Relaxed structures from a DFT study of the reaction CH2C(C)CHC* → CH2CCHC* + C* on Ru(0001) precovered with 9.8 O per nm²

They can include metastable forms and reference structures, such as a clean host or a free molecule. Learned potentials proposed many of the starting structures, and made any amorphous part.

A slab (O10Ru64), relaxed in rev-vdW-DF2 with the first 32 atoms held:
74
Lattice="10.8425 0 0 -5.4212 9.3898 0 0 0 25" pbc="T T F"
Ru 0 1.565 6
Ru 2.711 1.565 6
Ru 5.421 1.565 6
Ru 8.132 1.565 6
Ru -1.355 3.912 6
Ru 1.355 3.912 6
Ru 4.066 3.912 6
Ru 6.777 3.912 6
Ru -2.711 6.26 6
Ru 0 6.26 6
Ru 2.711 6.26 6
Ru 5.421 6.26 6
Ru -4.066 8.607 6
Ru -1.355 8.607 6
Ru 1.355 8.607 6
Ru 4.066 8.607 6
Ru 1.355 0.783 8.138
Ru 4.066 0.783 8.138
Ru 6.777 0.783 8.138
Ru 9.487 0.783 8.138
Ru 0 3.13 8.138
Ru 2.711 3.13 8.138
Ru 5.421 3.13 8.138
Ru 8.132 3.13 8.138
Ru -1.355 5.477 8.138
Ru 1.355 5.477 8.138
Ru 4.066 5.477 8.138
Ru 6.777 5.477 8.138
Ru -2.711 7.825 8.138
Ru 0 7.825 8.138
Ru 2.711 7.825 8.138
Ru 5.421 7.825 8.138
Ru 5.411 1.587 10.237
Ru -2.741 6.25 10.249
Ru -0.008 1.572 10.268
Ru 2.712 1.563 10.262
Ru 8.123 1.565 10.294
Ru -1.358 3.916 10.289
Ru 1.364 3.928 10.252
Ru 4.077 3.904 10.305
Ru 6.76 3.928 10.25
Ru 0.022 6.241 10.262
Ru 2.678 6.277 10.294
Ru 5.446 6.261 10.255
Ru -4.076 8.606 10.27
Ru -1.355 8.61 10.292
Ru 1.373 8.6 10.267
Ru 4.055 8.585 10.261
Ru 1.419 0.731 12.313
Ru 3.966 0.761 12.379
Ru 6.732 0.758 12.407
Ru 9.504 0.885 12.427
Ru -0.085 3.06 12.427
Ru 2.723 3.092 12.355
Ru 5.398 3.14 12.415
Ru 8.218 3.079 12.443
Ru -1.352 5.516 12.397
Ru 4.069 5.463 12.419
Ru -0.002 7.822 12.424
Ru -2.709 7.923 12.381
Ru 5.444 7.859 12.41
Ru 1.345 5.442 12.483
Ru 6.767 5.469 12.467
Ru 2.708 7.864 12.507
O 5.279 1.546 13.61
O 1.38 3.748 13.62
O 6.822 3.836 13.649
O -2.692 6.38 13.607
O -0.052 6.247 13.679
O 2.744 6.201 13.669
O 5.414 6.28 13.66
O 1.302 8.663 13.7
O 4.149 8.726 13.651
O -1.35 2.341 13.831
